Relaxed structures: MnPd2Ga

One point defect at a time was put into MnPd2Ga: Pd-on-Mn antisite; Pd vacancy; Mn-on-Pd antisite. The perfect cell has 32 atoms. Its lattice was held, and the atoms relaxed.

MnPd2Ga (I4/mmm), spin-polarized, relaxed in r2SCAN:
{"group": "I4/mmm", "cell": {"a": 4.032, "c": 7.155}, "sites": [["Ga", "2b", 0, 0, 0.5], ["Mn", "2a", 0, 0, 0], ["Pd", "4d", 0, 0.5, 0.25]]}

A neutral Pd-on-Mn antisite in MnPd2Ga (I4/mmm), 32-atom cell, spin-polarized, relaxed in r2SCAN:
{"group": "I4/mmm", "cell": {"a": 8.063, "c": 14.31}, "sites": [["Ga", "4d", 0, 0.5, 0.25], ["Ga", "4e", 0, 0, 0.2522], ["Ga", "8h", 0.2431, 0.2431, 0], ["Mn", "2b", 0, 0, 0.5], ["Mn", "4c", 0, 0.5, 0], ["Mn", "8f", 0.25, 0.25, 0.25], ["Pd", "2a", 0, 0, 0], ["Pd", "16n", 0, 0.2493, 0.3768], ["Pd", "16n", 0, 0.2519, 0.1296]]}

A neutral Pd-on-Mn antisite in MnPd2Ga (I4/mmm), 32-atom cell, spin-polarized, relaxed in PBEsol:
{"group": "I4/mmm", "cell": {"a": 7.909, "c": 14.377}, "sites": [["Ga", "4d", 0, 0.5, 0.25], ["Ga", "4e", 0, 0, 0.2517], ["Ga", "8h", 0.2447, 0.2447, 0], ["Mn", "2b", 0, 0, 0.5], ["Mn", "4c", 0, 0.5, 0], ["Mn", "8f", 0.25, 0.25, 0.25], ["Pd", "2a", 0, 0, 0], ["Pd", "16n", 0, 0.2491, 0.3766], ["Pd", "16n", 0, 0.2525, 0.1295]]}

A neutral Pd vacancy in MnPd2Ga (I4/mmm), 32-atom cell, spin-polarized, relaxed in r2SCAN:
{"group": "I-4m2", "cell": {"a": 8.063, "c": 14.31}, "sites": [["Ga", "8i", 0, 0.2504, 0.628], ["Ga", "8i", 0, 0.2504, 0.1245], ["Mn", "8i", 0, 0.2517, 0.3754], ["Mn", "8i", 0, 0.2577, 0.8701], ["Pd", "2a", 0, 0, 0], ["Pd", "2b", 0, 0, 0.5], ["Pd", "2c", 0, 0.5, 0.25], ["Pd", "4e", 0, 0, 0.2497], ["Pd", "4f", 0, 0.5, 0.5036], ["Pd", "8g", 0.2488, 0.2488, 0], ["Pd", "8h", 0.2491, 0.2509, 0.25]]}

A neutral Pd vacancy in MnPd2Ga (I4/mmm), 32-atom cell, spin-polarized, relaxed in PBEsol:
{"group": "I-4m2", "cell": {"a": 7.909, "c": 14.377}, "sites": [["Ga", "8i", 0, 0.2504, 0.1244], ["Ga", "8i", 0, 0.2521, 0.6283], ["Mn", "8i", 0, 0.2508, 0.375], ["Mn", "8i", 0, 0.2562, 0.8714], ["Pd", "2a", 0, 0, 0], ["Pd", "2b", 0, 0, 0.5], ["Pd", "2c", 0, 0.5, 0.25], ["Pd", "4e", 0, 0, 0.2492], ["Pd", "4f", 0, 0.5, 0.5029], ["Pd", "8g", 0.2495, 0.2495, 0], ["Pd", "8h", 0.2496, 0.2504, 0.75]]}

A neutral Mn-on-Pd antisite in MnPd2Ga (I4/mmm), 32-atom cell, spin-polarized, relaxed in r2SCAN:
{"group": "I-4m2", "cell": {"a": 8.063, "c": 14.31}, "sites": [["Ga", "8i", 0, 0.2501, 0.6243], ["Ga", "8i", 0, 0.2524, 0.1261], ["Mn", "2d", 0, 0.5, 0.75], ["Mn", "8i", 0, 0.2477, 0.8775], ["Mn", "8i", 0, 0.2502, 0.3742], ["Pd", "2a", 0, 0, 0], ["Pd", "2b", 0, 0, 0.5], ["Pd", "2c", 0, 0.5, 0.25], ["Pd", "4e", 0, 0, 0.2488], ["Pd", "4f", 0, 0.5, 0.5008], ["Pd", "8g", 0.2497, 0.2497, 0], ["Pd", "8h", 0.2454, 0.2546, 0.75]]}

A neutral Mn-on-Pd antisite in MnPd2Ga (I4/mmm), 32-atom cell, spin-polarized, relaxed in PBEsol:
{"group": "I-4m2", "cell": {"a": 7.909, "c": 14.377}, "sites": [["Ga", "8i", 0, 0.2496, 0.1255], ["Ga", "8i", 0, 0.2561, 0.6266], ["Mn", "2d", 0, 0.5, 0.75], ["Mn", "8i", 0, 0.2494, 0.3748], ["Mn", "8i", 0, 0.2526, 0.8747], ["Pd", "2a", 0, 0, 0], ["Pd", "2b", 0, 0, 0.5], ["Pd", "2c", 0, 0.5, 0.25], ["Pd", "4e", 0, 0, 0.2497], ["Pd", "4f", 0, 0.5, 0.0011], ["Pd", "8g", 0.25, 0.25, 0], ["Pd", "8h", 0.2483, 0.2517, 0.75]]}
